Relaxed structures: Fm-3m KF(100) on 4H SiC(11-20)

4 cells of KF(100) on 1 of SiC(11-20), with [001] along [1-100]; the film is strained by +0.9% and −4.7% in the plane and +1.0% along its normal. The learned potential PET-MAD placed the film on the substrate, for up to three pairs of terminations. DFT then relaxed up to 6 Å on each side of the interface, with the rest of the substrate held and the rest of the film rigid, and the same atoms of each slab alone.

The interface (48 C, 28 F, 28 K and 48 Si atoms), relaxed in r2SCAN+rVV10:
152
Lattice="5.3243 0 0 0 10.0628 0 0 0 50.4" pbc="T T F"
C 2.645 1.851 7.314
C 2.679 6.88 7.318
C 0.902 4.351 7.395
C 4.418 9.383 7.397
Si 2.85 0.123 7.556
Si 1.081 2.62 7.583
Si 2.468 5.153 7.559
Si 4.242 7.652 7.585
Si 3.545 2.509 8.805
C 3.55 4.388 8.849
Si 5.302 5.022 8.83
Si 1.777 7.544 8.805
C 1.769 9.423 8.849
Si 0.018 10.053 8.833
C 5.302 1.866 8.852
C 0.02 6.898 8.852
C 2.665 1.886 10.389
Si 0.885 2.518 10.42
C 0.871 4.41 10.402
Si 2.649 5.029 10.416
C 2.658 6.919 10.388
Si 4.438 7.549 10.42
C 4.45 9.441 10.404
Si 2.672 10.06 10.416
C 5.322 1.882 11.941
Si 3.547 2.513 11.934
C 3.547 4.406 11.938
Si 5.322 5.027 11.94
C 0.002 6.913 11.941
Si 1.776 7.545 11.934
C 1.777 9.437 11.938
Si 0.002 10.059 11.94
C 2.662 1.884 13.475
Si 0.887 2.515 13.475
C 0.887 4.407 13.475
Si 2.662 5.03 13.475
C 2.662 6.916 13.475
Si 4.437 7.546 13.475
C 4.437 9.438 13.475
Si 2.662 10.062 13.475
C 0 1.884 15.012
Si 3.549 2.515 15.012
C 3.549 4.407 15.012
Si 0 5.03 15.012
C 0 6.916 15.012
Si 1.775 7.546 15.012
C 1.775 9.438 15.012
Si 0 10.062 15.012
C 2.662 1.884 16.549
Si 0.887 2.515 16.549
C 0.887 4.407 16.549
Si 2.662 5.03 16.549
C 2.662 6.916 16.549
Si 4.437 7.546 16.549
C 4.437 9.438 16.549
Si 2.662 10.062 16.549
C 0 1.884 18.086
Si 3.549 2.515 18.086
C 3.549 4.407 18.086
Si 0 5.03 18.086
C 0 6.916 18.086
Si 1.775 7.546 18.086
C 1.775 9.438 18.086
Si 0 10.062 18.086
C 2.658 1.879 19.617
Si 0.883 2.513 19.628
C 0.885 4.406 19.634
Si 2.662 5.025 19.621
C 2.667 6.91 19.616
Si 4.441 7.544 19.628
C 4.44 9.438 19.634
Si 2.663 10.056 19.622
Si 3.554 2.514 21.133
Si 1.771 7.545 21.133
C 0.007 1.887 21.17
C 3.54 4.403 21.152
Si 5.319 5.028 21.177
C 5.318 6.918 21.17
C 1.785 9.435 21.153
Si 0.006 10.06 21.177
C 2.642 1.853 22.691
C 0.892 4.392 22.745
Si 2.653 5.004 22.72
C 2.683 6.885 22.691
C 4.433 9.424 22.745
Si 2.672 10.035 22.721
Si 0.885 2.51 22.75
Si 4.44 7.542 22.75
Si 3.747 2.612 23.938
Si 1.578 7.643 23.938
Si 0.09 0.053 24.19
C 0.003 1.849 24.245
C 3.583 4.346 24.161
Si 5.235 5.085 24.19
C 5.322 6.881 24.245
C 1.742 9.378 24.161
F 0.485 4.676 25.786
F 4.841 9.707 25.786
K 2.807 4.858 26.765
K 2.519 9.889 26.766
K 0.134 2.349 26.931
K 5.193 7.38 26.931
F 2.802 2.325 27.342
F 2.526 7.357 27.342
F 0.048 2.287 29.767
K 2.704 2.293 29.806
K 0.033 4.804 29.839
F 2.7 4.81 29.796
K 2.623 7.324 29.806
F 5.279 7.318 29.767
F 2.626 9.841 29.796
K 5.293 9.835 29.839
K 0 2.288 32.461
F 2.662 2.288 32.461
F 0 4.804 32.461
K 2.662 4.804 32.461
K 0 7.319 32.461
F 2.662 7.319 32.461
F 0 9.835 32.461
K 2.662 9.835 32.461
F 0 2.288 35.124
K 2.662 2.288 35.124
K 0 4.804 35.124
F 2.662 4.804 35.124
F 0 7.319 35.124
K 2.662 7.319 35.124
K 0 9.835 35.124
F 2.662 9.835 35.124
K 0 2.288 37.787
F 2.662 2.288 37.787
F 0 4.804 37.787
K 2.662 4.804 37.787
K 0 7.319 37.787
F 2.662 7.319 37.787
F 0 9.835 37.787
K 2.662 9.835 37.787
F 0 2.296 40.461
K 2.671 2.295 40.453
K 0.009 4.81 40.453
F 2.662 4.811 40.461
F 0 7.327 40.461
K 2.671 7.326 40.453
K 0.009 9.842 40.453
F 2.662 9.843 40.461
F 2.66 2.288 43.097
K 5.324 2.287 43.12
K 2.662 4.803 43.12
F 5.322 4.803 43.097
F 2.66 7.319 43.097
K 5.324 7.319 43.12
K 2.662 9.834 43.12
F 5.322 9.835 43.097

The strained slab of Fm-3m KF(100) alone (28 F and 28 K atoms), relaxed in r2SCAN+rVV10:
56
Lattice="5.3243 0 0 0 10.0628 0 0 0 30.24" pbc="T T F"
K 0.016 2.255 7.126
F 2.676 2.254 7.147
F 0.016 4.771 7.146
K 2.68 4.769 7.124
K 0.015 7.286 7.125
F 2.676 7.284 7.147
F 0.014 9.802 7.146
K 2.679 9.798 7.119
F 0.011 2.254 9.793
K 2.681 2.251 9.799
K 0.017 4.77 9.801
F 2.675 4.771 9.789
F 0.012 7.287 9.791
K 2.68 7.286 9.801
K 0.013 9.803 9.799
F 2.674 9.803 9.789
K 0.011 2.254 12.462
F 2.673 2.254 12.462
F 0.011 4.769 12.462
K 2.673 4.769 12.462
K 0.011 7.285 12.462
F 2.673 7.285 12.462
F 0.011 9.801 12.462
K 2.673 9.801 12.462
F 0.011 2.254 15.126
K 2.673 2.254 15.126
K 0.011 4.769 15.126
F 2.673 4.769 15.126
F 0.011 7.285 15.126
K 2.673 7.285 15.126
K 0.011 9.801 15.126
F 2.673 9.801 15.126
K 0.011 2.254 17.789
F 2.673 2.254 17.789
F 0.011 4.769 17.789
K 2.673 4.769 17.789
K 0.011 7.285 17.789
F 2.673 7.285 17.789
F 0.011 9.801 17.789
K 2.673 9.801 17.789
F 0.011 2.261 20.462
K 2.682 2.26 20.454
K 0.02 4.776 20.454
F 2.673 4.777 20.462
F 0.011 7.293 20.462
K 2.682 7.292 20.454
K 0.02 9.807 20.454
F 2.673 9.808 20.462
K 0.01 2.253 23.121
F 2.671 2.253 23.099
F 0.009 4.769 23.099
K 2.672 4.769 23.121
K 0.01 7.284 23.121
F 2.671 7.285 23.099
F 0.009 9.8 23.099
K 2.672 9.8 23.121
